Relaxed structures from a DFT study of one CH4 molecule in organosilicate glass (SiCOH) with CH2 as a quarter of its bridges (modelled as Si32C16O48H32)

They can include metastable forms, forms that only their symmetry keeps from distorting, and reference structures, such as a clean host or a free molecule. Many lattices were held, and may come from another functional. Learned potentials proposed many of the starting structures, and made any amorphous part.

A cell of the film with one added CH4 (17 C, 36 H, 48 O and 32 Si atoms), relaxed in r2SCAN+rVV10:
133
Lattice="12.08 0.0068 0.0927 0.0092 11.5785 -0.2185 0.0942 -0.2168 11.8765" pbc="T T T"
O 8.801 7.136 0.039
O 8.522 0.618 0.188
O 2.392 2.038 0.387
H 10.271 3.939 0.359
H 1.275 9.534 0.4
C 6.634 5.432 0.489
Si 8.491 5.635 0.669
O 11.202 7.988 0.723
H 3.872 6.704 0.79
Si 3.26 0.82 1.023
Si 1.521 3.27 0.99
O 4.729 1.339 1.398
C 1.456 9.309 1.449
H 2.486 8.943 1.534
Si 11.402 1.451 1.681
O 7.146 2.219 1.729
Si 8.268 1.023 1.75
O 1.079 6.524 1.83
Si 0.262 7.952 1.813
O 0.323 2.692 1.909
O 2.425 4.21 1.904
C 4.01 6.459 1.855
H 6.87 10.657 1.908
Si 5.546 5.387 2.005
O 11.987 0.054 2.264
O 5.174 3.823 2.325
O 2.546 0.271 2.372
Si 5.653 2.28 2.38
Si 2.403 5.742 2.409
C 9.111 5.792 2.436
H 9.666 6.738 2.43
H 4.233 7.407 2.364
Si 1.277 10.864 2.4
C 9.793 1.776 2.474
H 9.621 2.859 2.483
C 7.612 11.18 2.534
H 9.854 5.022 2.681
H 8.413 10.453 2.729
O 6.371 5.992 3.291
H 9.887 1.474 3.527
H 10.685 8.897 3.474
C 11.576 8.261 3.58
Si 7.902 5.851 3.839
O 2.254 5.599 4.024
H 11.255 7.32 4.045
O 1.168 10.547 3.993
C 5.67 1.586 4.093
H 4.821 10.184 4.138
Si 6.753 0.071 4.356
H 4.645 1.363 4.421
O 8.065 4.406 4.619
O 2.099 8.163 4.581
Si 0.733 9.095 4.608
H 6.244 9.271 4.593
H 7.941 8.185 4.678
H 6.032 2.385 4.756
C 5.725 10.222 4.771
C 8.185 7.203 5.097
Si 2.199 6.663 5.215
H 9.272 7.231 5.293
O 7.963 0.369 5.46
O 0.879 6.462 6.142
O 3.51 6.487 6.125
Si 8.355 4.124 6.184
H 0.542 1.808 6.262
H 0.805 3.546 6.444
O 9.963 4.001 6.44
C 0.158 9.234 6.357
H 11.224 9.659 6.484
Si 5.082 10.22 6.495
O 7.671 2.718 6.617
O 4.061 8.977 6.75
Si 8.342 1.243 6.761
Si 7.471 6.901 6.798
O 9.949 1.446 6.945
O 5.874 7.114 6.945
H 0.824 9.927 6.89
O 4.259 0.028 6.985
C 0.421 2.652 6.953
O 7.711 5.305 7.057
Si 4.328 7.429 7.147
Si 0.245 7.57 7.17
Si 10.696 2.857 7.358
O 10.874 6.996 7.634
H 8.544 8.9 7.696
O 6.223 10.115 7.676
O 7.828 0.567 8.118
H 5.104 4.177 8.127
C 8.286 7.918 8.111
O 2.896 1.809 8.278
Si 3.852 0.529 8.486
Si 1.403 2.405 8.496
O 1.213 7.692 8.461
O 3.801 7.157 8.662
Si 6.786 11.235 8.733
Si 9.753 7.098 8.805
O 10.36 3.21 8.931
H 7.549 8.095 8.903
H 10.601 10.374 9.023
O 2.999 10.901 8.955
O 1.66 3.88 9.129
C 5.479 4.331 9.14
H 9.952 0.43 9.205
H 6.473 3.887 9.226
H 5.554 5.399 9.341
O 9.29 5.616 9.274
H 5.765 1.794 9.376
C 5.391 0.771 9.493
O 0.585 1.421 9.501
Si 2.426 7.425 9.486
C 10.376 11.243 9.655
H 4.788 3.875 9.854
O 7.631 10.509 9.926
Si 10.205 4.473 9.966
O 10.465 7.886 10.048
O 11.655 5.22 10.12
Si 1.109 4.819 10.314
O 2.047 6.146 10.417
O 2.637 8.74 10.411
Si 2.494 10.356 10.382
Si 11.918 0.369 10.574
H 5.166 0.637 10.556
O 0.939 10.764 10.603
Si 8.995 10.787 10.812
H 8.843 3.18 11.543
C 9.514 4.047 11.621
Si 10.037 8.014 11.61
O 3.414 10.996 11.568
O 1.072 3.956 11.663
H 6.416 6.057 11.731
O 9.393 9.503 11.749
H 6.517 4.31 11.782
O 11.495 1.141 11.935

A cell of the film with one added CH4 (17 C, 36 H, 48 O and 32 Si atoms), relaxed in r2SCAN+rVV10:
133
Lattice="12.08 0.0068 0.0927 0.0092 11.5785 -0.2185 0.0942 -0.2168 11.8765" pbc="T T T"
O 8.798 7.122 0.039
O 8.534 0.612 0.189
O 2.389 2.036 0.393
H 10.282 3.939 0.353
H 1.259 9.545 0.405
C 6.631 5.409 0.47
Si 8.488 5.619 0.662
O 11.196 7.981 0.723
H 3.865 6.666 0.756
Si 3.252 0.816 1.029
Si 1.517 3.268 0.996
O 4.724 1.327 1.404
H 2.475 8.95 1.532
C 1.445 9.314 1.452
Si 8.269 1.016 1.749
Si 11.393 1.452 1.677
O 7.143 2.208 1.713
C 4.009 6.445 1.824
O 1.077 6.529 1.834
Si 0.255 7.953 1.815
O 0.315 2.691 1.91
O 2.415 4.206 1.917
H 6.88 10.645 1.909
Si 5.541 5.371 1.989
O 11.974 0.054 2.259
O 5.17 3.81 2.32
H 4.239 7.402 2.311
O 2.533 0.273 2.379
Si 5.656 2.268 2.375
Si 2.403 5.744 2.404
C 9.101 5.774 2.433
H 9.664 6.716 2.427
Si 1.263 10.869 2.403
C 9.786 1.779 2.474
H 9.612 2.861 2.481
C 7.623 11.168 2.532
H 9.839 4.999 2.68
H 8.429 10.445 2.72
O 6.362 5.982 3.277
H 9.885 1.478 3.526
H 10.663 8.897 3.46
C 11.557 8.267 3.577
Si 7.89 5.841 3.834
O 2.27 5.619 4.021
H 11.239 7.326 4.045
O 1.137 10.564 3.998
C 5.706 1.585 4.089
H 4.813 10.207 4.148
Si 6.769 0.06 4.355
H 4.69 1.399 4.463
O 8.049 4.4 4.621
O 2.078 8.186 4.565
Si 0.707 9.109 4.607
H 6.222 9.266 4.591
H 6.111 2.389 4.718
H 7.92 8.174 4.681
C 5.721 10.226 4.775
C 8.174 7.192 5.095
Si 2.192 6.69 5.204
H 9.261 7.225 5.282
O 7.979 0.35 5.462
H 3.63 3.498 5.964
H 5.157 4.409 5.982
O 0.871 6.471 6.125
O 3.497 6.544 6.117
H 0.559 1.835 6.246
Si 8.353 4.119 6.185
O 9.964 4.006 6.431
C 0.145 9.237 6.36
H 0.816 3.573 6.457
H 11.21 9.658 6.498
Si 5.088 10.236 6.503
O 7.692 2.703 6.613
C 4.518 3.736 6.555
Si 8.368 1.232 6.755
H 5.058 2.817 6.782
Si 7.467 6.891 6.8
O 4.07 8.998 6.786
O 9.974 1.444 6.927
C 0.431 2.669 6.948
O 5.872 7.113 6.945
H 0.813 9.931 6.889
O 4.265 0.045 6.987
O 7.701 5.293 7.064
Si 4.329 7.444 7.158
Si 0.244 7.57 7.167
Si 10.704 2.863 7.346
H 4.214 4.22 7.485
O 10.877 6.99 7.637
H 8.543 8.893 7.689
O 6.234 10.14 7.679
O 7.865 0.565 8.121
C 8.286 7.913 8.107
O 2.877 1.79 8.303
O 1.225 7.685 8.449
Si 3.862 0.536 8.493
Si 1.395 2.405 8.5
O 3.808 7.135 8.669
Si 6.801 11.257 8.734
Si 9.752 7.093 8.805
O 10.358 3.209 8.918
H 7.548 8.093 8.899
H 10.608 10.349 9.035
O 3.039 10.892 8.967
O 1.663 3.875 9.138
H 9.957 0.403 9.198
H 5.778 1.842 9.321
O 9.288 5.612 9.273
C 5.412 0.818 9.477
O 0.56 1.425 9.494
Si 2.429 7.418 9.485
C 10.379 11.224 9.657
O 7.624 10.518 9.933
Si 10.204 4.466 9.96
O 10.462 7.88 10.05
O 11.653 5.213 10.117
Si 1.106 4.816 10.318
O 2.041 6.144 10.42
O 2.636 8.735 10.41
Si 2.505 10.351 10.385
H 5.198 0.716 10.547
Si 11.915 0.364 10.572
O 0.95 10.77 10.591
Si 8.995 10.779 10.814
H 8.858 3.161 11.544
C 9.519 4.035 11.617
Si 10.031 8.004 11.611
O 3.413 10.99 11.579
O 1.07 3.958 11.671
H 6.415 6.032 11.709
O 9.382 9.49 11.749
H 6.52 4.282 11.769
O 11.493 1.138 11.932

A cell of the film with one added CH4 (17 C, 36 H, 48 O and 32 Si atoms), relaxed in r2SCAN+rVV10:
133
Lattice="12.08 0.0068 0.0927 0.0092 11.5785 -0.2185 0.0942 -0.2168 11.8765" pbc="T T T"
O 11.409 1.35 0.069
O 8.788 7.142 0.05
O 8.539 0.63 0.177
O 2.391 2.055 0.381
H 10.331 4.005 0.376
H 1.243 9.577 0.391
C 6.645 5.4 0.485
Si 8.497 5.638 0.68
O 11.187 8 0.724
H 3.903 6.701 0.762
Si 3.258 0.832 1.009
Si 1.513 3.287 0.975
O 4.728 1.344 1.394
C 1.442 9.334 1.433
H 2.472 8.967 1.498
Si 8.279 1.023 1.741
Si 11.405 1.465 1.689
O 7.151 2.212 1.711
O 2.428 4.252 1.849
C 4.03 6.468 1.831
O 1.084 6.556 1.809
Si 0.256 7.975 1.804
O 0.327 2.708 1.91
H 6.897 10.643 1.885
Si 5.552 5.375 2.002
O 11.983 0.074 2.29
O 5.181 3.813 2.341
H 4.267 7.417 2.33
O 2.548 0.272 2.353
Si 5.667 2.267 2.378
Si 2.41 5.775 2.378
C 9.111 5.797 2.449
H 9.658 6.748 2.447
Si 1.277 10.878 2.401
C 9.792 1.792 2.473
H 9.612 2.873 2.474
C 7.641 11.16 2.512
H 9.861 5.032 2.69
H 8.451 10.436 2.684
O 6.373 5.992 3.286
H 9.881 1.494 3.527
H 10.69 8.92 3.473
C 11.58 8.281 3.576
H 3.169 2.795 3.785
Si 7.899 5.844 3.848
O 2.256 5.63 3.992
H 11.255 7.341 4.041
O 1.181 10.56 3.995
C 5.724 1.556 4.083
H 4.843 10.175 4.128
Si 6.793 0.037 4.341
H 4.712 1.328 4.436
H 1.527 2.939 4.404
C 2.531 2.59 4.643
O 8.052 4.396 4.624
O 2.102 8.18 4.583
Si 0.737 9.111 4.608
H 6.248 9.241 4.589
H 6.093 2.354 4.742
H 7.953 8.17 4.714
C 5.744 10.201 4.765
H 2.516 1.52 4.862
C 8.187 7.179 5.12
Si 2.192 6.673 5.201
H 9.273 7.194 5.319
O 8.003 0.33 5.446
H 2.92 3.135 5.506
O 0.863 6.467 6.117
O 3.493 6.481 6.123
Si 8.325 4.105 6.191
H 0.519 1.891 6.277
C 0.151 9.239 6.354
H 0.743 3.62 6.524
O 9.93 4.002 6.468
H 11.214 9.658 6.476
Si 5.082 10.207 6.486
O 7.658 2.683 6.595
Si 8.351 1.218 6.746
O 4.056 8.969 6.748
Si 7.455 6.874 6.811
O 9.951 1.441 6.943
O 5.862 7.106 6.937
H 0.809 9.932 6.897
O 4.257 0.018 6.957
C 0.383 2.701 7.002
O 7.662 5.272 7.073
Si 4.317 7.419 7.145
Si 0.239 7.57 7.159
Si 10.662 2.859 7.389
O 10.868 7 7.634
H 8.509 8.881 7.7
O 6.207 10.112 7.685
O 7.838 0.542 8.101
C 8.269 7.898 8.121
O 2.873 1.795 8.231
O 1.219 7.684 8.442
Si 3.847 0.532 8.452
Si 1.401 2.414 8.507
O 3.799 7.133 8.662
Si 6.779 11.242 8.725
Si 9.748 7.093 8.807
H 7.535 8.066 8.918
O 3.01 10.905 8.939
O 10.293 3.182 8.96
H 10.608 10.379 9.018
H 9.958 0.433 9.198
O 1.715 3.871 9.155
H 5.767 1.831 9.294
O 9.281 5.612 9.279
C 5.39 0.811 9.45
O 0.59 1.434 9.52
Si 2.423 7.423 9.479
C 10.379 11.247 9.65
O 7.618 10.526 9.928
Si 10.196 4.468 9.97
O 11.661 5.199 10.051
O 10.459 7.879 10.052
Si 1.108 4.819 10.305
O 2.029 6.156 10.422
O 2.64 8.745 10.394
Si 2.5 10.361 10.366
H 5.163 0.716 10.518
Si 11.919 0.371 10.577
O 0.942 10.763 10.586
Si 8.993 10.795 10.802
O 3.415 11.014 11.547
H 8.913 3.173 11.599
C 9.551 4.067 11.647
Si 10.023 8.019 11.61
O 1.023 3.961 11.656
H 6.419 6.005 11.705
O 9.38 9.507 11.738
H 6.55 4.257 11.802

A cell of the film with one added CH4 (17 C, 36 H, 48 O and 32 Si atoms), relaxed in r2SCAN+rVV10:
133
Lattice="12.08 0.0068 0.0927 0.0092 11.5785 -0.2185 0.0942 -0.2168 11.8765" pbc="T T T"
O 9.23 9.758 -0.034
H 6.488 4.272 0.083
O 8.609 7.173 0.095
O 8.562 0.691 0.293
H 0.755 9.711 0.339
O 2.372 2.126 0.357
H 10.357 4.142 0.421
C 6.596 5.263 0.543
Si 8.42 5.645 0.725
H 3.812 6.4 0.668
O 11.021 7.871 0.775
Si 3.151 0.872 1.042
Si 1.483 3.335 0.985
H 2.175 9.087 1.151
C 1.149 9.422 1.316
O 4.612 1.32 1.515
Si 11.31 1.575 1.677
Si 8.257 1.095 1.845
O 7.035 2.179 1.803
C 3.98 6.38 1.758
O 1.06 6.615 1.827
Si 0.13 7.969 1.809
O 0.294 2.755 1.909
O 2.36 4.252 1.94
H 4.248 7.401 2.036
H 7.122 10.573 2.013
Si 5.485 5.306 2.05
H 3.665 9.542 2.077
O 11.758 0.145 2.303
O 2.304 0.362 2.322
H 9.518 3.067 2.339
Si 2.36 5.795 2.408
Si 1.061 10.931 2.356
C 9.728 2.002 2.468
Si 5.564 2.222 2.496
O 5.093 3.771 2.476
C 9.02 5.79 2.501
H 9.519 6.767 2.524
H 5.234 10.167 2.556
H 9.812 5.064 2.727
C 7.753 11.206 2.651
C 4.313 9.723 2.927
H 8.646 10.611 2.89
O 6.29 5.967 3.325
H 4.523 8.782 3.434
H 9.857 1.835 3.546
H 10.563 8.864 3.494
C 11.477 8.26 3.593
H 3.82 10.398 3.626
Si 7.809 5.803 3.903
O 1.012 10.583 3.945
O 2.198 5.681 4.023
H 11.192 7.31 4.064
C 5.607 1.452 4.181
H 4.607 1.078 4.434
Si 6.89 0.101 4.468
O 1.997 8.234 4.585
Si 0.618 9.139 4.598
H 6.011 9.389 4.594
O 7.941 4.375 4.728
H 7.894 8.135 4.656
H 5.821 2.243 4.915
C 8.132 7.174 5.122
Si 2.114 6.738 5.217
H 9.222 7.183 5.299
C 6.324 10.199 5.256
O 8.142 0.682 5.386
H 7.264 9.859 5.714
O 0.796 6.526 6.149
O 3.425 6.572 6.125
H 0.478 1.942 6.246
Si 8.259 4.154 6.303
C 0.072 9.297 6.355
H 0.742 3.677 6.466
O 9.878 4.049 6.513
H 11.139 9.722 6.506
O 4.044 9.06 6.665
Si 5.144 10.261 6.674
Si 7.406 6.944 6.82
Si 8.338 1.311 6.852
O 7.615 2.77 6.862
O 5.812 7.176 6.913
H 0.75 9.998 6.863
O 4.339 0.104 7.022
C 0.376 2.769 6.961
O 9.924 1.51 7.146
O 7.621 5.358 7.147
Si 4.272 7.515 7.116
Si 0.178 7.641 7.184
Si 10.664 2.947 7.44
O 10.809 7.085 7.684
H 8.465 8.966 7.732
O 7.725 0.388 8.009
C 8.203 7.978 8.131
O 5.968 10.083 8.088
O 2.859 1.879 8.234
Si 3.867 0.648 8.497
Si 1.374 2.483 8.486
O 1.17 7.764 8.458
O 3.766 7.261 8.639
Si 9.671 7.167 8.839
H 7.457 8.146 8.917
Si 6.709 11.306 8.874
O 10.374 3.307 9.014
O 3.035 11.014 8.982
O 1.639 3.944 9.148
H 10.551 10.409 9.097
H 9.877 0.451 9.261
H 5.791 1.993 9.278
O 9.244 5.676 9.315
C 5.395 0.995 9.512
O 0.539 1.492 9.471
Si 2.395 7.51 9.474
C 10.332 11.287 9.718
Si 10.206 4.58 10.02
O 11.651 5.345 10.121
O 10.328 7.946 10.113
O 7.585 10.645 10.07
Si 1.095 4.906 10.318
O 2.046 6.223 10.407
O 2.593 8.825 10.398
Si 2.475 10.44 10.377
Si 11.883 0.457 10.57
H 5.149 0.988 10.581
O 0.918 10.862 10.568
Si 8.978 10.852 10.916
H 8.988 3.213 11.631
O 3.364 11.047 11.597
O 1.042 4.052 11.675
C 9.565 4.147 11.687
H 6.313 5.767 11.681
Si 9.881 8.021 11.672
O 11.477 1.244 11.93

A cell of the film with one added CH4 (17 C, 36 H, 48 O and 32 Si atoms), relaxed in r2SCAN+rVV10:
133
Lattice="11.8382 0.1619 0.2626 0.1612 11.999 0.07 0.2624 0.0721 12.0268" pbc="T T T"
C 9.447 9.127 0.265
O 8.124 4.058 0.476
O 4.82 1.413 0.822
H 9.866 10.02 0.75
H 1.377 0.949 0.886
O 8.379 6.602 0.94
O 2.36 9.834 0.999
H 7.467 11.511 1.073
H 4.14 3.843 1.383
Si 5.917 9.684 1.544
Si 8.551 8.103 1.569
H 7.308 2.473 1.728
Si 8.086 5.171 1.66
C 6.715 11.324 1.85
O 7.053 8.604 1.962
Si 5.631 0.881 2.146
H 1.133 4.863 2.139
O 6.633 5.112 2.369
C 4.105 4.051 2.459
H 10.332 4.811 2.475
H 2.488 7.361 2.483
O 4.597 9.492 2.463
Si 2.981 9.666 2.482
C 6.716 2.276 2.628
H 3.939 5.138 2.553
H 11.58 10.927 2.613
H 0.272 3.465 2.801
H 7.291 11.133 2.772
O 2.348 1.697 2.902
H 10.569 8.312 2.939
C 1.056 4.202 3.012
C 9.365 4.956 2.979
Si 5.845 3.857 3.128
H 1.107 8.288 3.055
C 9.528 8.036 3.162
C 2.195 8.172 3.167
Si 2.649 3.278 3.281
O 2.598 11.029 3.272
O 4.624 0.544 3.401
H 7.419 1.98 3.413
H 10.054 11.444 3.389
C 11.139 11.372 3.507
H 11.4 0.371 3.575
H 9.188 4.047 3.571
Si 3.028 0.441 3.714
H 9.149 8.827 3.824
Si 9.652 6.427 4.105
H 11.377 10.753 4.375
Si 0.636 5.17 4.522
O 11.203 6.324 4.618
O 3.023 3.297 4.878
O 1.916 6.071 4.937
Si 2.476 7.586 4.872
C 6.046 4.103 4.979
H 7.018 4.621 5.049
H 6.901 0.765 5.109
H 5.298 4.84 5.315
O 4.052 7.541 5.273
O 8.689 6.399 5.437
C 2.648 0.593 5.497
H 1.565 0.435 5.603
H 8.256 1.785 5.619
O 0.332 4.134 5.743
C 7.292 1.364 5.943
O 1.705 8.549 5.919
H 8.93 10.655 5.854
Si 3.121 2.247 6.122
O 6.511 7.644 6.149
H 3.296 11.783 6.113
Si 6.137 2.778 6.291
Si 4.976 7.971 6.518
O 4.644 2.228 6.669
Si 7.899 7.021 6.707
O 4.767 9.543 6.83
H 10.002 11.626 6.833
C 9.117 10.97 6.893
Si 0.979 3.985 7.214
O 11.178 9.048 7.232
Si 7.59 0.148 7.309
O 2.113 2.832 7.26
Si 0.922 8.925 7.271
O 8.735 8.196 7.421
O 6.745 3.428 7.661
O 1.657 5.383 7.686
O 1.324 10.449 7.675
O 6.318 11.432 7.653
O 7.577 5.907 7.836
Si 9.699 9.447 7.774
O 4.543 7.174 7.851
Si 5.061 10.546 8.074
O 3.727 11.414 8.347
O 1.304 7.866 8.447
O 11.618 3.801 8.507
Si 6.881 4.682 8.642
O 8.041 0.857 8.713
Si 2.189 11.167 8.858
Si 1.584 6.352 8.988
O 1.461 0.645 9.183
O 5.395 5.091 9.172
Si 4.577 6.477 9.305
H 3.902 2.252 9.433
O 9.838 9.637 9.394
O 5.384 9.74 9.424
O 3.031 6.278 9.752
O 7.77 4.28 9.922
Si 11.651 4.097 10.112
H 11.171 6.467 10.186
H 2.723 9.183 10.209
Si 7.671 0.702 10.276
C 2.099 10.075 10.325
C 12.088 5.89 10.382
O 5.343 7.37 10.418
O 7.621 8.766 10.383
H 1.061 9.732 10.43
O 6.075 0.702 10.501
Si 1.804 1.595 10.501
C 3.588 2.144 10.481
O 0.907 2.953 10.515
Si 6.018 8.829 10.585
O 10.212 3.73 10.715
Si 8.889 9.735 10.717
H 3.651 3.145 10.927
O 8.421 11.291 10.903
Si 8.658 3.528 11.037
O 8.319 1.94 11.094
H 0.518 5.905 11.169
Si 4.713 0.975 11.345
O 4.125 11.546 11.599
Si 2.603 10.991 11.821
H 0.328 0.29 11.961
C 1.403 0.514 11.968
H 10.576 8.572 12.028
O 5.733 9.426 12.044

A cell of the film with one added CH4 (17 C, 36 H, 48 O and 32 Si atoms), relaxed in r2SCAN+rVV10:
133
Lattice="11.8382 0.1619 0.2626 0.1612 11.999 0.07 0.2624 0.0721 12.0268" pbc="T T T"
C 9.443 9.127 0.265
O 8.118 4.058 0.477
H 9.867 10.02 0.746
O 4.819 1.417 0.816
H 1.408 0.952 0.879
O 8.376 6.603 0.941
O 2.385 9.825 0.983
H 7.463 11.516 1.061
H 4.139 3.85 1.382
Si 5.916 9.688 1.547
Si 8.548 8.105 1.569
H 7.308 2.472 1.734
Si 8.084 5.171 1.66
C 6.716 11.329 1.843
O 7.051 8.606 1.964
Si 5.627 0.881 2.141
H 1.127 4.864 2.138
O 6.632 5.112 2.373
C 4.103 4.056 2.459
H 10.332 4.819 2.467
H 2.505 7.362 2.48
O 4.6 9.504 2.474
Si 2.982 9.669 2.477
C 6.71 2.276 2.631
H 3.938 5.143 2.554
H 0.269 3.465 2.803
H 7.299 11.142 2.763
O 2.349 1.702 2.893
H 10.567 8.31 2.937
C 1.053 4.203 3.011
C 9.368 4.957 2.976
H 1.114 8.278 3.044
H 11.49 0.96 3.146
Si 5.841 3.859 3.129
C 9.526 8.038 3.162
C 2.202 8.172 3.161
Si 2.646 3.281 3.277
O 2.578 11.034 3.255
O 4.615 0.535 3.39
H 7.408 1.979 3.419
H 9.197 4.045 3.565
Si 3.019 0.441 3.704
H 9.826 0.58 3.676
H 9.148 8.828 3.825
C 10.867 0.675 3.996
Si 9.652 6.427 4.105
Si 0.635 5.171 4.52
H 11.379 11.718 4.461
O 11.204 6.327 4.616
H 10.942 1.44 4.774
O 3.019 3.296 4.875
O 1.916 6.072 4.935
Si 2.476 7.587 4.87
C 6.043 4.102 4.98
H 7.017 4.617 5.05
H 6.898 0.758 5.112
H 5.297 4.839 5.318
O 4.051 7.542 5.275
O 8.692 6.394 5.437
C 2.644 0.59 5.488
H 1.562 0.431 5.598
H 8.25 1.783 5.616
O 0.329 4.135 5.742
C 7.288 1.361 5.944
O 1.702 8.551 5.912
H 8.941 10.662 5.854
Si 3.117 2.244 6.116
O 6.511 7.636 6.145
H 3.295 11.78 6.101
Si 6.133 2.775 6.291
Si 4.979 7.97 6.517
O 4.639 2.225 6.666
Si 7.9 7.018 6.706
O 4.777 9.544 6.827
H 10.007 11.628 6.843
C 9.122 10.972 6.895
Si 0.977 3.983 7.212
O 11.177 9.042 7.236
Si 7.594 0.148 7.311
O 2.107 2.826 7.254
Si 0.922 8.924 7.267
O 8.732 8.197 7.418
O 6.74 3.426 7.66
O 1.66 5.379 7.683
O 1.324 10.448 7.67
O 6.326 11.429 7.665
O 7.579 5.904 7.836
Si 9.698 9.446 7.774
O 4.547 7.178 7.853
Si 5.063 10.545 8.075
O 3.728 11.414 8.339
O 1.31 7.864 8.441
O 11.617 3.801 8.508
Si 6.88 4.68 8.642
O 8.051 0.862 8.711
Si 2.19 11.166 8.851
Si 1.587 6.351 8.984
O 1.462 0.644 9.179
O 5.397 5.092 9.172
Si 4.579 6.478 9.306
H 3.902 2.252 9.423
O 9.834 9.634 9.394
O 5.375 9.738 9.428
O 3.033 6.275 9.75
O 7.769 4.273 9.921
Si 11.652 4.098 10.113
H 11.176 6.467 10.188
H 2.725 9.182 10.2
Si 7.679 0.707 10.274
C 2.103 10.075 10.318
C 12.094 5.89 10.381
O 5.339 7.37 10.424
O 7.614 8.769 10.385
H 1.065 9.734 10.428
O 6.083 0.718 10.495
Si 1.806 1.594 10.496
C 3.589 2.148 10.471
O 0.902 2.946 10.516
Si 6.011 8.83 10.59
O 10.212 3.745 10.72
Si 8.884 9.735 10.717
H 3.651 3.151 10.912
O 8.42 11.292 10.9
Si 8.659 3.53 11.038
O 8.335 1.939 11.095
H 0.527 5.906 11.166
Si 4.717 0.983 11.336
O 4.136 11.55 11.582
Si 2.616 10.989 11.812
H 0.343 0.29 11.975
C 1.418 0.513 11.967
H 10.57 8.57 12.025
O 5.727 9.424 12.05

A cell of the film with one added CH4 (17 C, 36 H, 48 O and 32 Si atoms), relaxed in r2SCAN+rVV10:
133
Lattice="11.8382 0.1619 0.2626 0.1612 11.999 0.07 0.2624 0.0721 12.0268" pbc="T T T"
C 9.439 9.126 0.269
O 8.108 4.056 0.47
O 4.803 1.418 0.808
H 9.853 10.022 0.754
H 1.401 0.952 0.868
O 8.369 6.6 0.941
O 2.375 9.828 0.977
H 7.435 11.515 1.03
H 4.126 3.837 1.375
Si 5.901 9.684 1.538
Si 8.537 8.103 1.568
H 7.295 2.467 1.724
Si 8.072 5.168 1.656
C 6.701 11.327 1.822
O 7.038 8.605 1.954
H 9.878 0.554 2.09
Si 5.612 0.877 2.13
H 1.119 4.86 2.131
O 6.618 5.107 2.364
C 4.09 4.046 2.452
H 10.314 4.79 2.481
H 3.924 5.134 2.544
H 2.535 7.352 2.471
O 4.589 9.505 2.471
Si 2.971 9.665 2.47
C 6.698 2.269 2.622
H 7.301 11.144 2.731
H 0.258 3.462 2.794
O 2.326 1.694 2.891
C 10.396 0.339 3.028
C 1.043 4.199 3.004
C 9.347 4.949 2.979
H 1.117 8.239 3.011
H 10.535 8.342 2.977
Si 5.83 3.852 3.121
C 2.205 8.157 3.146
H 11.009 11.344 3.055
H 11.187 1.076 3.186
C 9.497 8.038 3.173
Si 2.633 3.273 3.272
O 2.561 11.024 3.255
O 4.599 0.531 3.378
H 7.398 1.969 3.407
H 9.156 4.045 3.575
Si 3.003 0.433 3.698
H 9.08 8.807 3.838
H 9.683 0.38 3.854
Si 9.639 6.421 4.103
Si 0.625 5.168 4.512
O 11.194 6.324 4.603
O 3.009 3.29 4.869
O 1.906 6.067 4.927
Si 2.47 7.58 4.858
C 6.035 4.094 4.972
H 7.009 4.608 5.041
H 6.879 0.748 5.106
H 5.29 4.833 5.311
O 4.043 7.532 5.27
O 8.688 6.382 5.442
C 2.635 0.584 5.483
H 1.553 0.425 5.596
H 8.235 1.772 5.604
O 0.317 4.134 5.734
H 8.933 10.645 5.85
C 7.274 1.35 5.937
O 1.69 8.549 5.893
Si 3.106 2.238 6.111
O 6.51 7.642 6.134
H 3.287 11.774 6.095
Si 6.123 2.768 6.284
Si 4.974 7.959 6.51
O 4.628 2.224 6.662
Si 7.892 7.015 6.704
O 4.757 9.529 6.83
H 10.005 11.618 6.83
C 9.119 10.963 6.888
O 2.093 2.819 7.246
Si 0.968 3.98 7.204
O 11.173 9.033 7.237
Si 0.921 8.919 7.254
O 8.726 8.191 7.419
Si 7.748 12.136 7.375
O 6.737 3.422 7.649
O 1.66 5.372 7.674
O 1.323 10.443 7.659
O 6.324 11.407 7.658
O 7.561 5.905 7.833
O 4.558 7.15 7.84
Si 9.695 9.439 7.773
Si 5.054 10.534 8.071
O 3.725 11.411 8.333
O 1.321 7.861 8.424
O 11.606 3.806 8.502
Si 6.876 4.671 8.637
O 8.042 0.854 8.704
Si 2.185 11.162 8.843
Si 1.59 6.347 8.972
O 1.455 0.64 9.168
O 5.392 5.072 9.177
Si 4.581 6.463 9.299
H 3.9 2.233 9.403
O 9.829 9.629 9.393
O 5.361 9.728 9.426
O 3.034 6.27 9.741
O 7.775 4.267 9.908
Si 11.651 4.102 10.106
H 11.177 6.47 10.172
H 2.72 9.178 10.193
Si 7.68 0.705 10.269
C 2.098 10.072 10.31
C 12.094 5.894 10.369
O 5.346 7.356 10.412
O 7.607 8.775 10.387
H 1.059 9.731 10.42
O 6.085 0.715 10.497
Si 1.803 1.592 10.483
C 3.587 2.141 10.452
O 0.903 2.948 10.501
Si 6.003 8.822 10.585
O 10.216 3.752 10.726
Si 8.882 9.734 10.717
H 3.654 3.148 10.884
O 8.427 11.293 10.899
Si 8.661 3.53 11.033
O 8.343 1.937 11.085
H 0.526 5.915 11.154
Si 4.712 0.98 11.327
O 4.132 11.545 11.572
Si 2.61 10.989 11.803
H 0.339 0.289 11.963
C 1.415 0.514 11.955
H 10.572 8.575 12.034
O 5.706 9.409 12.045
